Relaxed crystal structures

Fe2NbSb (P4/mmm), relaxed in r2SCAN+rVV10:
{"group": "P4/mmm", "cell": {"a": 3.302, "c": 5.752}, "sites": [["Fe", "2g", 0, 0, 0.2439], ["Nb", "1c", 0.5, 0.5, 0], ["Sb", "1d", 0.5, 0.5, 0.5]]}

Fe2NbSb (Fm-3m), relaxed in r2SCAN+rVV10:
{"group": "Fm-3m", "cell": {"a": 6.15}, "sites": [["Fe", "8c", 0.25, 0.25, 0.25], ["Nb", "4a", 0, 0, 0], ["Sb", "4b", 0.5, 0.5, 0.5]]}

Fe2NbSb (Pmn21), relaxed in r2SCAN+rVV10:
{"group": "Pmn2_1", "cell": {"a": 3.657, "b": 4.094, "c": 8.418}, "sites": [["Fe", "2a", 0, 0.2368, 0], ["Fe", "2a", 0, 0.7592, 0.2686], ["Nb", "2a", 0, 0.7585, 0.7579], ["Sb", "2a", 0, 0.2655, 0.5168]]}

Fe2NbSb (Pmn21), no spin, relaxed in r2SCAN+rVV10:
{"group": "Pmn2_1", "cell": {"a": 3.221, "b": 4.169, "c": 8.639}, "sites": [["Fe", "2a", 0, 0.1298, 0], ["Fe", "2a", 0, 0.6501, 0.2251], ["Nb", "2a", 0, 0.8643, 0.7298], ["Sb", "2a", 0, 0.3674, 0.4903]]}

Fe2NbSb (P-4m2), relaxed in r2SCAN+rVV10:
{"group": "P-4m2", "cell": {"a": 4.188, "c": 17.798}, "sites": [["Nb", "1a", 0, 0, 0], ["Sb", "1b", 0.5, 0.5, 0], ["Fe", "2g", 0, 0.5, 0.0828], ["Sb", "2e", 0, 0, 0.1657], ["Nb", "2f", 0.5, 0.5, 0.1659], ["Fe", "2g", 0, 0.5, 0.7517], ["Nb", "2e", 0, 0, 0.3331], ["Sb", "2f", 0.5, 0.5, 0.3317], ["Fe", "2g", 0, 0.5, 0.4219], ["Fe", "2g", 0, 0.5, 0.5737], ["Fe", "1c", 0.5, 0.5, 0.5], ["Fe", "1d", 0, 0, 0.5]]}

Fe2NbSb (P3m1), relaxed in r2SCAN+rVV10:
{"group": "P3m1", "cell": {"a": 4.178, "c": 20.652}, "sites": [["Nb", "1a", 0, 0, 0], ["Fe", "1b", "1/3", "2/3", 0.0387], ["Sb", "1c", "2/3", "1/3", 0.0854], ["Nb", "1b", "1/3", "2/3", 0.1665], ["Fe", "1c", "2/3", "1/3", 0.2087], ["Sb", "1a", 0, 0, 0.2498], ["Nb", "1c", "2/3", "1/3", 0.3324], ["Fe", "1a", 0, 0, 0.3737], ["Sb", "1b", "1/3", "2/3", 0.415], ["Nb", "1a", 0, 0, 0.4976], ["Fe", "1b", "1/3", "2/3", 0.5385], ["Sb", "1c", "2/3", "1/3", 0.5805], ["Nb", "1b", "1/3", "2/3", 0.6631], ["Fe", "1c", "2/3", "1/3", 0.7046], ["Sb", "1a", 0, 0, 0.7461], ["Fe", "1b", "1/3", "2/3", 0.7995], ["Fe", "1c", "2/3", "1/3", 0.8325], ["Fe", "1a", 0, 0, 0.8754], ["Fe", "1b", "1/3", "2/3", 0.9146], ["Fe", "1c", "2/3", "1/3", 0.949]]}

Fe2NbSb (P3m1), relaxed in r2SCAN+rVV10:
{"group": "P3m1", "cell": {"a": 4.156, "c": 84.302}, "sites": [["Nb", "1a", 0, 0, 0], ["Fe", "1b", "1/3", "2/3", 0.0094], ["Sb", "1c", "2/3", "1/3", 0.021], ["Nb", "1b", "1/3", "2/3", 0.0409], ["Fe", "1c", "2/3", "1/3", 0.0513], ["Sb", "1a", 0, 0, 0.0615], ["Nb", "1c", "2/3", "1/3", 0.0818], ["Fe", "1a", 0, 0, 0.0919], ["Sb", "1b", "1/3", "2/3", 0.1022], ["Nb", "1a", 0, 0, 0.1224], ["Fe", "1b", "1/3", "2/3", 0.1326], ["Sb", "1c", "2/3", "1/3", 0.1428], ["Nb", "1b", "1/3", "2/3", 0.1631], ["Fe", "1c", "2/3", "1/3", 0.1732], ["Sb", "1a", 0, 0, 0.1835], ["Nb", "1c", "2/3", "1/3", 0.2038], ["Fe", "1a", 0, 0, 0.2139], ["Sb", "1b", "1/3", "2/3", 0.2242], ["Nb", "1a", 0, 0, 0.2445], ["Fe", "1b", "1/3", "2/3", 0.2546], ["Sb", "1c", "2/3", "1/3", 0.2648], ["Nb", "1b", "1/3", "2/3", 0.2851], ["Fe", "1c", "2/3", "1/3", 0.2952], ["Sb", "1a", 0, 0, 0.3055], ["Nb", "1c", "2/3", "1/3", 0.3258], ["Fe", "1a", 0, 0, 0.3359], ["Sb", "1b", "1/3", "2/3", 0.3462], ["Nb", "1a", 0, 0, 0.3665], ["Fe", "1b", "1/3", "2/3", 0.3766], ["Sb", "1c", "2/3", "1/3", 0.3869], ["Nb", "1b", "1/3", "2/3", 0.4071], ["Fe", "1c", "2/3", "1/3", 0.4172], ["Sb", "1a", 0, 0, 0.4275], ["Nb", "1c", "2/3", "1/3", 0.4478], ["Fe", "1a", 0, 0, 0.4579], ["Sb", "1b", "1/3", "2/3", 0.4682], ["Nb", "1a", 0, 0, 0.4885], ["Fe", "1b", "1/3", "2/3", 0.4986], ["Sb", "1c", "2/3", "1/3", 0.5089], ["Nb", "1b", "1/3", "2/3", 0.5291], ["Fe", "1c", "2/3", "1/3", 0.5393], ["Sb", "1a", 0, 0, 0.5495], ["Nb", "1c", "2/3", "1/3", 0.5698], ["Fe", "1a", 0, 0, 0.5799], ["Sb", "1b", "1/3", "2/3", 0.5902], ["Nb", "1a", 0, 0, 0.6105], ["Fe", "1b", "1/3", "2/3", 0.6206], ["Sb", "1c", "2/3", "1/3", 0.6309], ["Nb", "1b", "1/3", "2/3", 0.6512], ["Fe", "1c", "2/3", "1/3", 0.6613], ["Sb", "1a", 0, 0, 0.6715], ["Nb", "1c", "2/3", "1/3", 0.6918], ["Fe", "1a", 0, 0, 0.7019], ["Sb", "1b", "1/3", "2/3", 0.7122], ["Nb", "1a", 0, 0, 0.7325], ["Fe", "1b", "1/3", "2/3", 0.7425], ["Sb", "1c", "2/3", "1/3", 0.753], ["Nb", "1b", "1/3", "2/3", 0.7732], ["Fe", "1c", "2/3", "1/3", 0.7834], ["Sb", "1a", 0, 0, 0.7938], ["Fe", "1b", "1/3", "2/3", 0.8068], ["Fe", "1c", "2/3", "1/3", 0.815], ["Fe", "1a", 0, 0, 0.8255], ["Fe", "1b", "1/3", "2/3", 0.8348], ["Fe", "1c", "2/3", "1/3", 0.8441], ["Fe", "1a", 0, 0, 0.8538], ["Fe", "1b", "1/3", "2/3", 0.8637], ["Fe", "1c", "2/3", "1/3", 0.873], ["Fe", "1a", 0, 0, 0.8826], ["Fe", "1b", "1/3", "2/3", 0.8924], ["Fe", "1c", "2/3", "1/3", 0.9017], ["Fe", "1a", 0, 0, 0.9115], ["Fe", "1b", "1/3", "2/3", 0.9212], ["Fe", "1c", "2/3", "1/3", 0.9305], ["Fe", "1a", 0, 0, 0.9402], ["Fe", "1b", "1/3", "2/3", 0.9499], ["Fe", "1c", "2/3", "1/3", 0.9592], ["Fe", "1a", 0, 0, 0.969], ["Fe", "1b", "1/3", "2/3", 0.979], ["Fe", "1c", "2/3", "1/3", 0.9874]]}

Fe2NbSb (P21/c), relaxed in r2SCAN+rVV10:
{"group": "P2_1/c", "cell": {"a": 7.32, "b": 5.04, "c": 6.917, "beta": 98.18}, "sites": [["Fe", "4e", 0.0477, 0.0667, 0.2001], ["Fe", "4e", 0.4476, 0.58, 0.8005], ["Nb", "4e", 0.3174, 0.1268, 0.9301], ["Sb", "4e", 0.2098, 0.6285, 0.06]]}

Fe2NbIn (P3m1), relaxed in r2SCAN+rVV10:
{"group": "P3m1", "cell": {"a": 4.256, "c": 21.053}, "sites": [["Nb", "1a", 0, 0, 0], ["Fe", "1b", "1/3", "2/3", 0.0289], ["In", "1c", "2/3", "1/3", 0.0826], ["Nb", "1b", "1/3", "2/3", 0.1627], ["Fe", "1c", "2/3", "1/3", 0.2049], ["In", "1a", 0, 0, 0.2473], ["Nb", "1c", "2/3", "1/3", 0.3305], ["Fe", "1a", 0, 0, 0.3726], ["In", "1b", "1/3", "2/3", 0.4152], ["Nb", "1a", 0, 0, 0.4992], ["Fe", "1b", "1/3", "2/3", 0.5393], ["In", "1c", "2/3", "1/3", 0.5849], ["Nb", "1b", "1/3", "2/3", 0.666], ["Fe", "1c", "2/3", "1/3", 0.7115], ["In", "1a", 0, 0, 0.7495], ["Fe", "1b", "1/3", "2/3", 0.8015], ["Fe", "1c", "2/3", "1/3", 0.8321], ["Fe", "1a", 0, 0, 0.8761], ["Fe", "1b", "1/3", "2/3", 0.9139], ["Fe", "1c", "2/3", "1/3", 0.9493]]}

Fe2NbSb (P3m1), relaxed in r2SCAN+rVV10:
{"group": "P3m1", "cell": {"a": 4.137, "c": 25.724}, "sites": [["Fe", "1a", 0, 0, 0], ["Fe", "1a", 0, 0, 0.0941], ["Fe", "1a", 0, 0, 0.1879], ["Fe", "1a", 0, 0, 0.594], ["Fe", "1b", "1/3", "2/3", 0.0282], ["Fe", "1b", "1/3", "2/3", 0.1237], ["Fe", "1b", "1/3", "2/3", 0.3262], ["Fe", "1b", "1/3", "2/3", 0.7279], ["Fe", "1c", "2/3", "1/3", 0.0635], ["Fe", "1c", "2/3", "1/3", 0.1592], ["Fe", "1c", "2/3", "1/3", 0.46], ["Fe", "1c", "2/3", "1/3", 0.8616], ["Nb", "1a", 0, 0, 0.4928], ["Nb", "1a", 0, 0, 0.8948], ["Nb", "1b", "1/3", "2/3", 0.2245], ["Nb", "1b", "1/3", "2/3", 0.6268], ["Nb", "1c", "2/3", "1/3", 0.3587], ["Nb", "1c", "2/3", "1/3", 0.7608], ["Sb", "1a", 0, 0, 0.2913], ["Sb", "1a", 0, 0, 0.6935], ["Sb", "1b", "1/3", "2/3", 0.4256], ["Sb", "1b", "1/3", "2/3", 0.8275], ["Sb", "1c", "2/3", "1/3", 0.5595], ["Sb", "1c", "2/3", "1/3", 0.9611]]}
